Relaxed structures: CdI2 on HfS3

In the stack, the two sheets are strained by up to about 3% to share a cell.

The stack (Cd11Hf18I22S54), relaxed in r2SCAN+rVV10:
105
Lattice="11.0121 0 0 0.4105 15.323 0 0 0 26.9152" pbc="T T F"
S 2.828 2.216 7.027
S 6.498 2.216 7.026
S 10.169 2.216 7.026
S 2.852 4.287 7.03
S 6.523 4.287 7.03
S 10.193 4.287 7.03
S 2.963 7.325 7.026
S 6.634 7.325 7.026
S 10.305 7.325 7.026
S 2.991 9.396 7.033
S 6.662 9.396 7.033
S 10.333 9.396 7.033
S 3.099 12.427 7.027
S 6.77 12.427 7.027
S 10.44 12.427 7.027
S 3.128 14.498 7.031
S 6.799 14.498 7.031
S 10.469 14.498 7.031
Hf 1.004 3.248 8.563
Hf 4.675 3.249 8.563
Hf 8.346 3.249 8.563
Hf 1.142 8.357 8.565
Hf 4.813 8.357 8.563
Hf 8.483 8.357 8.564
Hf 1.278 13.461 8.563
Hf 4.949 13.461 8.563
Hf 8.62 13.461 8.564
S 0.933 0.69 9.475
S 4.605 0.691 9.474
S 8.275 0.695 9.475
S 1.074 5.8 9.476
S 4.744 5.805 9.475
S 8.415 5.805 9.475
S 1.208 10.909 9.481
S 4.879 10.908 9.479
S 8.551 10.909 9.481
S 2.839 3.246 10.396
S 6.512 3.248 10.396
S 10.181 3.247 10.397
S 2.979 8.355 10.397
S 6.649 8.357 10.398
S 10.318 8.356 10.397
S 3.112 13.458 10.397
S 6.783 13.46 10.396
S 10.454 13.459 10.396
Hf 2.769 0.684 11.306
Hf 6.438 0.695 11.306
Hf 10.109 0.691 11.306
Hf 2.912 5.797 11.308
Hf 6.581 5.808 11.307
Hf 10.254 5.802 11.308
Hf 3.044 10.903 11.312
Hf 6.717 10.91 11.313
Hf 10.386 10.908 11.316
S 0.946 1.729 12.817
S 4.609 1.73 12.827
S 4.745 4.756 12.822
S 8.408 4.758 12.817
S 1.098 6.84 12.822
S 1.195 9.867 12.848
S 4.88 9.868 12.843
S 8.539 9.87 12.848
S 4.88 11.94 12.84
S 8.663 14.97 12.812
S 8.291 1.717 12.866
S 1.062 4.77 12.863
S 4.755 6.827 12.861
S 8.435 6.829 12.856
S 1.222 11.938 12.853
S 8.566 11.941 12.856
S 1.323 14.981 12.852
S 5.002 14.982 12.853
I 11.142 6.667 16.445
I 7.182 8.068 16.429
I 3.221 9.458 16.426
I 10.274 10.85 16.425
I 6.315 12.243 16.429
I 2.349 13.634 16.432
I 9.397 15.031 16.45
I 5.013 1.094 16.46
I 1.039 2.499 16.456
I 8.073 3.88 16.453
I 4.099 5.283 16.454
Cd 0.314 0.17 18.191
Cd 7.36 1.564 18.195
Cd 3.388 2.956 18.194
Cd 10.433 4.349 18.193
Cd 6.469 5.746 18.19
Cd 2.498 7.138 18.187
Cd 9.539 8.53 18.184
Cd 5.576 9.921 18.182
Cd 1.611 11.313 18.182
Cd 8.655 12.704 18.185
Cd 4.687 14.098 18.186
I 2.661 0.633 19.936
I 9.706 2.028 19.939
I 5.737 3.422 19.937
I 1.772 4.816 19.938
I 8.816 6.208 19.936
I 4.851 7.601 19.934
I 0.883 8.992 19.93
I 7.93 10.384 19.931
I 3.963 11.776 19.931
I 11.007 13.168 19.931
I 7.041 14.561 19.934
